Relaxed structures: P63/mcm Zr5Al3C(10-10) on Cmc21 SrBi2Ta2O9(100)

2 cells of Zr5Al3C(10-10) on 3 of SrBi2Ta2O9(100), with [0001] along [001]; the film is strained by +0.0% and −1.8% in the plane and +0.7% along its normal. The learned potential PET-MAD placed the film on the substrate, for up to three pairs of terminations. DFT then relaxed up to 6 Å on each side of the interface, with the rest of the substrate held and the rest of the film rigid, and the same atoms of each slab alone.

The interface (24 Al, 24 Bi, 8 C, 108 O, 12 Sr, 24 Ta and 40 Zr atoms), relaxed in r2SCAN+rVV10:
240
Lattice="5.518 0 0 0 16.5993 0 0 0 53.76" pbc="T T F"
O 1.393 0.342 7.345
O 4.155 5.213 7.345
O 1.393 5.875 7.345
O 4.155 10.746 7.345
O 1.393 11.408 7.345
O 4.155 16.279 7.345
Bi 2.537 4.596 8.443
Bi 2.537 10.129 8.443
Bi 2.537 15.662 8.443
Bi 5.297 0.95 8.455
Bi 5.297 6.483 8.455
Bi 5.297 12.016 8.455
O 2.872 0.779 9.756
O 0.115 4.758 9.756
O 2.872 6.312 9.756
O 0.115 10.291 9.756
O 2.872 11.845 9.756
O 0.115 15.824 9.756
O 4.294 2.709 11.495
O 1.533 2.82 11.501
O 4.294 8.242 11.495
O 1.533 8.353 11.501
O 4.294 13.776 11.495
O 1.533 13.886 11.501
Ta 2.834 1.353 11.557
Ta 0.074 4.178 11.556
Ta 2.834 6.886 11.557
Ta 0.074 9.712 11.556
Ta 2.834 12.419 11.557
Ta 0.074 15.245 11.556
O 1.445 0.042 12.016
O 4.205 5.49 12.017
O 1.445 5.575 12.016
O 4.205 11.023 12.017
O 1.445 11.108 12.016
O 4.205 16.556 12.017
Sr 0.034 1.392 13.633
O 2.891 1.611 13.633
O 0.132 3.922 13.633
Sr 2.792 4.141 13.633
Sr 0.034 6.925 13.633
O 2.891 7.144 13.633
O 0.132 9.455 13.633
Sr 2.792 9.674 13.633
Sr 0.034 12.458 13.633
O 2.891 12.677 13.633
O 0.132 14.988 13.633
Sr 2.792 15.207 13.633
O 1.41 0.084 15.346
O 4.169 5.449 15.346
O 1.41 5.617 15.346
O 4.169 10.982 15.346
O 1.41 11.151 15.346
O 4.169 16.515 15.346
Ta 2.833 1.373 15.735
O 4.364 2.649 15.734
O 1.605 2.885 15.734
Ta 0.073 4.16 15.735
Ta 2.833 6.906 15.735
O 4.364 8.182 15.734
O 1.605 8.418 15.734
Ta 0.073 9.693 15.735
Ta 2.833 12.439 15.735
O 4.364 13.715 15.734
O 1.605 13.951 15.734
Ta 0.073 15.226 15.735
O 2.911 1.032 17.583
O 0.152 4.501 17.583
O 2.911 6.566 17.583
O 0.152 10.034 17.583
O 2.911 12.099 17.583
O 0.152 15.567 17.583
Bi 5.305 1.216 18.578
Bi 2.546 4.317 18.578
Bi 5.305 6.749 18.578
Bi 2.546 9.85 18.578
Bi 5.305 12.282 18.578
Bi 2.546 15.383 18.578
O 4.055 2.712 19.789
O 1.296 2.821 19.789
O 4.055 8.245 19.789
O 1.296 8.354 19.789
O 4.055 13.778 19.789
O 1.296 13.887 19.789
O 1.296 0.055 19.854
O 4.055 5.479 19.854
O 1.296 5.588 19.854
O 4.055 11.012 19.854
O 1.296 11.121 19.854
O 4.055 16.545 19.854
Bi 2.546 1.55 21.066
Bi 5.305 3.983 21.066
Bi 2.546 7.083 21.066
Bi 5.305 9.516 21.066
Bi 2.546 12.617 21.066
Bi 5.305 15.049 21.066
O 0.152 1.734 22.06
O 2.911 3.799 22.06
O 0.152 7.267 22.06
O 2.911 9.332 22.06
O 0.152 12.8 22.06
O 2.911 14.865 22.06
O 1.605 0.118 23.909
Ta 0.073 1.393 23.909
Ta 2.833 4.14 23.909
O 4.364 5.415 23.909
O 1.605 5.651 23.909
Ta 0.073 6.927 23.909
Ta 2.833 9.673 23.909
O 4.364 10.948 23.909
O 1.605 11.184 23.909
Ta 0.073 12.46 23.909
Ta 2.833 15.206 23.909
O 4.364 16.481 23.909
O 4.169 2.682 24.298
O 1.41 2.851 24.298
O 4.169 8.215 24.298
O 1.41 8.384 24.298
O 4.169 13.748 24.298
O 1.41 13.917 24.298
O 0.132 1.156 26.01
Sr 2.792 1.375 26.01
Sr 0.034 4.158 26.01
O 2.891 4.378 26.01
O 0.132 6.689 26.01
Sr 2.792 6.908 26.01
Sr 0.034 9.691 26.01
O 2.891 9.911 26.01
O 0.132 12.222 26.01
Sr 2.792 12.441 26.01
Sr 0.034 15.225 26.01
O 2.891 15.444 26.01
O 1.436 13.856 27.64
O 4.189 13.77 27.749
O 4.208 2.703 27.781
O 1.446 2.814 27.809
O 4.274 5.477 27.83
O 4.194 8.291 27.761
O 1.423 8.342 27.864
O 1.524 0.022 27.961
O 1.509 11.12 27.986
Ta 0.087 1.383 28.124
Ta 2.847 4.151 28.13
O 1.516 5.582 28.067
Ta 0.048 6.883 28.086
Ta 2.851 9.691 28.093
O 4.29 11.035 28.108
Ta 0.118 12.492 28.067
Ta 2.851 15.211 28.098
O 4.296 16.52 28.068
O 5.251 6.731 29.942
O 2.576 14.946 29.924
O 0.275 1.309 29.996
O 3.21 4.17 29.962
O 2.69 9.737 30.021
O 0.243 12.841 29.981
Bi 5.125 4.766 30.899
Bi 3.121 11.756 31.044
Bi 0.933 16.037 30.984
Bi 0.58 9.389 31.061
Bi 2.179 6.804 31.715
Bi 3.342 0.855 31.829
Zr 0.342 12.687 31.945
O 1.448 3.626 32.68
O 4.26 13.859 32.671
O 1.311 14.198 33.105
O 5.365 8.548 33.332
Al 1.44 2.038 33.437
O 4.337 3.151 33.378
Al 4.52 6.99 33.354
Al 1.765 10.672 33.448
O 2.687 9.167 33.51
Al 4.498 15.472 33.482
Zr 2.989 4.659 33.774
Zr 2.838 13.181 33.986
Zr 0.224 4.57 34.172
Zr 1.538 16.144 34.737
Zr 4.299 1.526 34.786
Zr 1.594 7.925 34.801
Zr 4.319 9.702 34.792
Al 4.369 12.255 36.335
C 0.147 0.517 36.413
C 2.881 0.525 36.356
Zr 1.51 2.385 36.393
Al 4.171 3.905 36.446
Al 1.688 5.466 36.406
Zr 4.34 6.922 36.429
C 0.194 8.813 36.38
C 2.952 8.847 36.405
Zr 4.229 15.287 36.4
Zr 1.566 10.719 36.464
Al 1.42 13.795 36.452
Zr 4.273 1.455 38.007
Zr 1.569 7.896 38.038
Zr 4.329 9.781 38.017
Zr 1.515 16.197 38.014
Zr 0.16 4.68 38.825
Zr 2.918 4.68 38.82
Zr 0.16 12.979 38.825
Zr 2.918 12.98 38.82
Al 1.54 2.191 39.296
Al 4.298 7.169 39.294
Al 1.54 10.491 39.296
Al 4.298 15.468 39.294
Al 4.294 3.016 40.748
Al 4.294 11.316 40.748
Al 1.542 6.343 40.754
Al 1.542 14.642 40.754
Zr 0.159 0.53 41.221
Zr 2.919 0.529 41.227
Zr 0.159 8.83 41.221
Zr 2.919 8.828 41.227
Zr 1.539 3.737 41.996
Zr 4.301 5.621 41.997
Zr 1.539 12.037 41.996
Zr 4.301 13.921 41.997
Al 1.534 1.321 43.649
Zr 4.298 2.804 43.629
C 0.161 4.678 43.602
C 2.918 4.677 43.599
Zr 1.544 6.552 43.633
Al 1.534 9.62 43.649
Zr 4.298 11.103 43.629
C 0.161 12.977 43.602
C 2.918 12.977 43.599
Zr 1.544 14.852 43.633
Al 4.308 8.038 43.655
Al 4.308 16.338 43.655
Zr 1.54 3.734 45.194
Zr 4.301 5.616 45.194
Zr 1.54 12.033 45.194
Zr 4.301 13.916 45.194
Zr 0.174 0.537 46.049
Zr 2.911 0.524 46.034
Zr 0.174 8.837 46.049
Zr 2.911 8.824 46.034
Al 4.29 3.044 46.516
Al 1.535 6.307 46.513
Al 4.29 11.344 46.516
Al 1.535 14.607 46.513

The strained slab of P63/mcm Zr5Al3C(10-10) alone (24 Al, 8 C and 40 Zr atoms), relaxed in r2SCAN+rVV10:
72
Lattice="5.518 0 0 0 16.5993 0 0 0 26.88" pbc="T T F"
Al 1.436 2.003 6.923
Al 4.112 7.007 6.928
Al 1.328 10.303 6.923
Al 4.07 15.309 6.924
Zr 0.065 4.55 7.301
Zr 2.804 12.726 7.433
Zr 0.055 12.891 7.371
Zr 2.804 4.468 7.516
Zr 4.191 1.295 8.243
Zr 1.396 7.715 8.243
Zr 4.162 9.595 8.246
Zr 1.419 16.015 8.247
C 0.048 0.359 9.829
C 2.808 0.354 9.83
Zr 1.451 2.224 9.839
Al 4.266 3.696 9.809
Al 1.355 5.321 9.812
Zr 4.154 6.788 9.838
C 0.023 8.658 9.828
C 2.781 8.656 9.831
Zr 1.426 10.524 9.836
Al 4.21 11.999 9.808
Al 1.42 13.615 9.81
Zr 4.189 15.087 9.836
Zr 4.193 1.288 11.456
Zr 1.408 7.725 11.457
Zr 4.177 9.587 11.457
Zr 1.427 16.024 11.459
Zr 0.045 4.506 12.243
Zr 2.803 4.507 12.238
Zr 0.045 12.806 12.243
Zr 2.803 12.806 12.238
Al 1.425 2.018 12.714
Al 4.183 6.995 12.712
Al 1.425 10.317 12.714
Al 4.183 15.295 12.712
Al 4.179 2.843 14.166
Al 1.427 6.169 14.172
Al 4.179 11.142 14.166
Al 1.427 14.469 14.172
Zr 0.044 0.357 14.639
Zr 2.804 0.355 14.645
Zr 0.044 8.657 14.639
Zr 2.804 8.655 14.645
Zr 1.424 3.564 15.414
Zr 4.186 5.448 15.415
Zr 1.424 11.863 15.414
Zr 4.186 13.748 15.415
Zr 4.183 2.63 17.047
C 0.046 4.504 17.02
C 2.803 4.504 17.017
Zr 4.183 10.93 17.047
C 0.046 12.804 17.02
C 2.803 12.803 17.017
Al 1.419 1.147 17.067
Zr 1.429 6.379 17.051
Al 4.192 7.865 17.073
Al 1.419 9.447 17.067
Zr 1.429 14.678 17.051
Al 4.192 16.165 17.073
Zr 1.425 3.56 18.613
Zr 4.186 5.443 18.611
Zr 1.425 11.86 18.613
Zr 4.186 13.742 18.611
Zr 0.059 0.364 19.467
Zr 2.796 0.351 19.452
Zr 0.059 8.663 19.467
Zr 2.796 8.651 19.452
Al 4.175 2.871 19.934
Al 1.42 6.134 19.931
Al 4.175 11.17 19.934
Al 1.42 14.433 19.931
